Relaxed surfaces of BePt6RhTiSi (Cmmm)

Miller indices refer to the conventional cell with roughly a = 3.9 Å, b = 36.5 Å, c = 3.9 Å. A slab's termination, or an adsorbate's site, needn't be the most stable one. Unless it was free, the lattice is the bulk crystal's, which may come from another functional.

A (010) slab (4 Be, 24 Pt, 4 Rh, 4 Si and 4 Ti atoms), relaxed in r2SCAN:
40
Lattice="5.5102 0 0 0.0266 5.5101 0 0 0 31.398" pbc="T T F"
Pt 1.764 0.985 7.401
Pt 4.522 1.746 7.393
Pt 1.016 3.741 7.393
Pt 3.774 4.503 7.401
Si 2.769 2.744 8.696
Si 0.027 5.499 8.696
Pt 1.394 1.357 10.289
Pt 4.149 1.375 10.287
Pt 1.389 4.112 10.287
Pt 4.144 4.13 10.289
Ti 0.014 2.744 12.191
Rh 2.769 2.744 12.245
Rh 0.027 5.499 12.245
Ti 2.782 5.499 12.191
Pt 1.386 1.365 14.218
Pt 4.141 1.367 14.221
Pt 1.397 4.12 14.221
Pt 4.152 4.122 14.218
Be 0.014 2.744 15.68
Be 2.769 2.744 15.68
Be 0.027 5.499 15.68
Be 2.782 5.499 15.68
Pt 1.386 1.365 17.143
Pt 4.141 1.367 17.14
Pt 1.397 4.12 17.14
Pt 4.152 4.122 17.143
Rh 2.769 2.744 19.115
Rh 0.027 5.499 19.115
Ti 0.014 2.744 19.17
Ti 2.782 5.499 19.169
Pt 1.394 1.357 21.072
Pt 4.149 1.375 21.074
Pt 1.389 4.112 21.074
Pt 4.144 4.13 21.072
Si 2.769 2.744 22.665
Si 0.027 5.499 22.665
Pt 1.764 0.985 23.96
Pt 4.522 1.746 23.967
Pt 1.016 3.741 23.967
Pt 3.774 4.503 23.96
